Relaxed surfaces of WO3 (R3c)

Miller indices refer to the conventional cell with roughly a = 5.3 Å, c = 13.3 Å. A slab's termination, or an adsorbate's site, needn't be the most stable one. Unless it was free, the lattice is the bulk crystal's, which may come from another functional.

A (01-12) slab (36 O and 12 W atoms), relaxed in r2SCAN+rVV10:
48
Lattice="7.4478 0 0 0.2289 7.4443 0 0 0 25.9015" pbc="T T F"
O 7.459 0.41 6.951
O 0.59 3.668 6.958
W 0.117 0.21 8.619
W 0.484 3.869 8.627
O 2.139 0.263 8.733
O 5.915 3.99 8.729
O 0.489 5.77 8.728
O 4.103 2.084 8.852
O 5.723 0.099 9.036
O 0.23 2.047 9.144
O 2.321 3.854 9.063
O 4.063 5.805 9.23
W 3.846 0.324 9.371
W 4.215 3.969 9.39
O 0.191 4.139 10.923
O 0.637 7.421 10.939
O 3.693 0.504 11.075
O 4.391 3.75 11.089
W 0.463 3.932 12.62
W 0.3 0.138 12.656
O 0.462 2.092 12.696
O 2.268 4.167 12.714
O 5.81 0.454 12.79
O 4.311 5.876 12.821
O 2.085 0.072 13.148
O 0.2 5.815 13.111
O 5.99 3.8 13.23
W 4.031 0.348 13.301
O 3.804 2.171 13.257
W 4.196 4.103 13.308
O 0.018 0.479 14.864
O 0.719 3.771 14.859
O 4.175 0.115 15.008
O 3.956 4.284 15.012
W 0.161 0.27 16.567
W 0.541 3.922 16.564
O 0.386 5.873 16.743
O 4.001 2.195 16.794
O 2.046 0.242 16.911
O 6.089 3.995 16.872
O 0.418 2.152 17.082
O 5.908 0.393 17.217
O 2.235 4.114 17.21
O 4.25 5.919 17.218
W 3.89 0.375 17.326
W 4.256 4.032 17.313
O 3.783 0.572 18.995
O 4.363 3.821 18.98

A (01-12) slab (18 O and 6 W atoms), relaxed in r2SCAN+rVV10 with the first 14 atoms held:
24
Lattice="5.1848 0 0 0 5.3467 0 0 0 26.5132" pbc="T T F"
O 4.091 1.873 11.09
O 3.687 4.546 11.09
W 0 0.519 11.532
W 2.592 3.192 11.532
O 1.521 1.459 11.702
O 1.072 4.133 11.702
O 4.759 0.398 13.273
O 3.019 3.072 13.273
O 1.094 2.032 14.811
O 1.498 4.705 14.811
W 0 0.678 15.253
W 2.592 3.351 15.253
O 3.664 1.619 15.423
O 4.113 4.292 15.423
O 0.886 1.892 7.194
O 3.028 0.442 8.194
W 1.642 1.354 8.628
O 0.49 0.297 9.656
O 2.153 2.826 9.667
O 0.451 0.456 17.077
O 2.061 3.271 17.062
W 0.901 4.3 18.135
O 4.693 3.394 18.527
O 1.646 4.795 19.577

A (11-20) slab (24 O and 8 W atoms), relaxed in r2SCAN+rVV10 with the first 12 atoms held:
32
Lattice="5.3467 0 0 0.3188 7.441 0 0 0 25.1097" pbc="T T F"
O 1.3 4.026 11.034
O 4.546 7.134 11.057
O 3.973 4.026 11.483
O 1.873 7.134 11.461
O 5.426 1.876 12.129
W 0.2 0.135 12.555
W 0.359 3.855 12.555
O 5.585 5.596 12.981
O 3.814 0.305 13.627
O 1.713 3.414 13.649
O 1.14 0.305 14.075
O 4.387 3.414 14.053
O 0.451 5.568 6.476
W 0.484 5.544 8.156
O 1.713 4.202 8.482
O 4.285 6.877 8.466
O 1.526 6.964 8.671
O 4.457 4.137 8.799
O 2.838 1.849 9.818
W 3.067 3.768 9.928
W 3.222 7.331 9.858
O 2.884 5.577 10.061
O 2.724 1.856 15.049
W 2.908 0.048 15.182
W 3.063 3.611 15.252
O 2.997 5.569 15.292
O 4.298 0.416 16.31
O 1.366 3.244 16.438
O 1.553 0.481 16.628
O 4.125 3.157 16.643
W 0.324 1.823 16.953
O 0.292 1.847 18.633

A (10-10) slab (42 O and 14 W atoms), relaxed in r2SCAN+rVV10:
56
Lattice="5.1848 0 0 0 13.2905 0 0 0 24.4789" pbc="T T F"
O 2.189 2.684 6.651
O 2.996 9.329 6.651
O 4.2 1.116 7.972
O 4.693 5.499 7.961
O 0.984 7.761 7.972
O 0.492 12.144 7.961
W 2.727 2.157 8.168
W 2.458 8.802 8.168
O 1.462 1.193 8.959
O 3.723 7.838 8.959
O 3.126 3.578 9.224
W 0.084 6.509 9.203
O 2.059 10.224 9.224
W 5.101 13.154 9.203
O 1.594 5.648 9.678
O 3.591 12.294 9.678
O 4.148 5.666 10.545
O 1.037 12.311 10.545
O 4.722 1.254 10.801
O 0.463 7.899 10.801
W 2.761 4.521 10.893
W 2.424 11.166 10.893
O 1.165 3.384 11.052
O 4.02 10.029 11.052
O 3.702 3.392 11.888
O 1.483 10.037 11.888
W 0.242 2.272 12.179
W 4.943 8.917 12.179
O 2.038 5.557 12.262
O 3.147 12.202 12.262
O 1.619 1.125 12.587
O 3.566 7.77 12.587
O 4.157 1.111 13.402
O 1.028 7.756 13.402
W 2.783 0.04 13.706
O 0.405 3.289 13.703
W 2.402 6.685 13.706
O 4.78 9.934 13.703
O 4.086 5.575 13.945
O 1.098 12.22 13.945
O 1.532 5.515 14.867
O 3.653 12.161 14.867
O 2.071 0.993 15.237
O 3.114 7.638 15.237
W 5.019 4.735 15.251
W 0.166 11.38 15.251
O 3.554 3.442 15.533
O 1.631 10.088 15.533
W 2.299 2.436 16.322
W 2.886 9.082 16.322
O 0.799 3.398 16.482
O 4.385 10.044 16.482
O 4.618 5.728 16.568
O 0.567 12.374 16.568
O 2.823 1.936 17.853
O 2.361 8.581 17.853
